Relaxed point defects in Sr4ZrIr2O9 (P321)

Each is one defect in a periodic cell, named by the atoms that it adds and removes. Nearby atoms may have rearranged, and its site needn't be the most stable one. Unless it was free, the lattice is the bulk crystal's, which may come from another functional.

Ir in place of one Zr atom (Ir13O54Sr24Zr5, charge -2, atomic moments summing to 1 μB), loosely relaxed in r2SCAN:
96
Lattice="9.6668 0 0 4.8334 8.3717 0 0 0 16.6096" pbc="T T T"
Sr 3.601 0.019 0
Sr 7.861 3.083 0.022
Sr 12.707 5.292 0.012
O 5.75 1.502 0.545
O 3.239 2.662 0.522
O 5.496 4.264 0.532
Ir 9.65 5.563 0.739
O 1.61 0.072 1.365
O 8.843 1.342 1.387
O 4.13 6.978 1.405
Zr 4.826 2.832 1.987
Sr 10.915 2.801 2.073
O 8.728 4.272 2.14
O 11.242 5.441 2.097
Sr 6.622 5.896 2.093
O 9.01 7.03 2.086
Sr 11.46 8.088 2.203
Ir 0.05 0.022 2.743
O 3.268 2.558 3.342
O 5.878 1.677 3.352
O 5.319 4.323 3.388
Ir 9.688 5.635 3.522
O 5.729 7.124 4.143
O 10.41 1.363 4.168
Sr 8.17 8.284 4.237
O 13.057 8.35 4.156
Sr 8.141 2.799 4.31
Sr 12.761 5.642 4.258
O 10.615 7.121 4.492
Ir 4.808 2.81 4.699
O 10.363 4.275 4.877
O 8.19 5.678 4.881
Ir 4.878 8.367 5.552
O 4.212 1.353 6.108
O 6.327 2.956 6.114
O 3.846 4.029 6.113
Sr 6.562 0.123 6.243
Sr 1.744 2.536 6.224
Sr 6.156 5.542 6.191
Ir 9.272 5.005 6.451
O 4.06 6.955 6.842
O 8.846 1.325 6.892
O 6.459 8.345 6.906
Ir 4.798 2.79 7.517
O 10.331 4.027 7.984
O 8.006 5.713 7.984
O 10.768 7.062 8.141
Sr 12.624 5.304 8.246
Sr 7.854 3.076 8.288
Zr 4.85 8.336 8.281
Sr 8.477 8.297 8.261
O 5.444 4.254 8.84
O 5.746 1.533 8.864
O 3.213 2.634 8.858
Ir 9.704 5.609 9.155
O 1.611 0.022 9.707
O 8.846 1.32 9.697
O 4.113 6.94 9.699
Zr 4.802 2.804 10.27
Sr 10.914 2.796 10.342
Sr 6.633 5.855 10.328
Sr 11.461 8.089 10.336
O 8.712 4.288 10.525
O 11.266 5.399 10.546
O 9.051 7.05 10.539
Ir 4.849 8.35 11.038
O 5.811 1.578 11.67
O 3.257 2.551 11.688
O 5.387 4.271 11.668
Ir 9.665 5.569 11.915
O 10.418 1.306 12.446
Sr 8.097 2.701 12.439
Sr 3.28 5.674 12.423
Sr 7.959 8.369 12.423
O 5.61 7.059 12.462
O 12.992 8.355 12.45
Ir 4.827 2.8 13
O 10.227 4.097 13.231
O 8.101 5.796 13.226
O 10.64 6.8 13.24
Ir 4.835 8.37 13.858
O 4.218 1.358 14.407
O 6.393 2.976 14.4
O 3.891 4.06 14.407
Sr 6.61 0.296 14.516
Sr 1.802 2.495 14.504
Sr 6.091 5.566 14.511
Zr 9.654 5.563 14.626
O 8.883 1.394 15.186
O 13.678 7.005 15.193
O 6.438 8.353 15.181
Ir 4.834 2.803 15.812
O 10.339 4.097 16.042
O 8.042 5.698 16.036
O 10.576 6.886 16.032
Zr 0.01 0.003 16.604
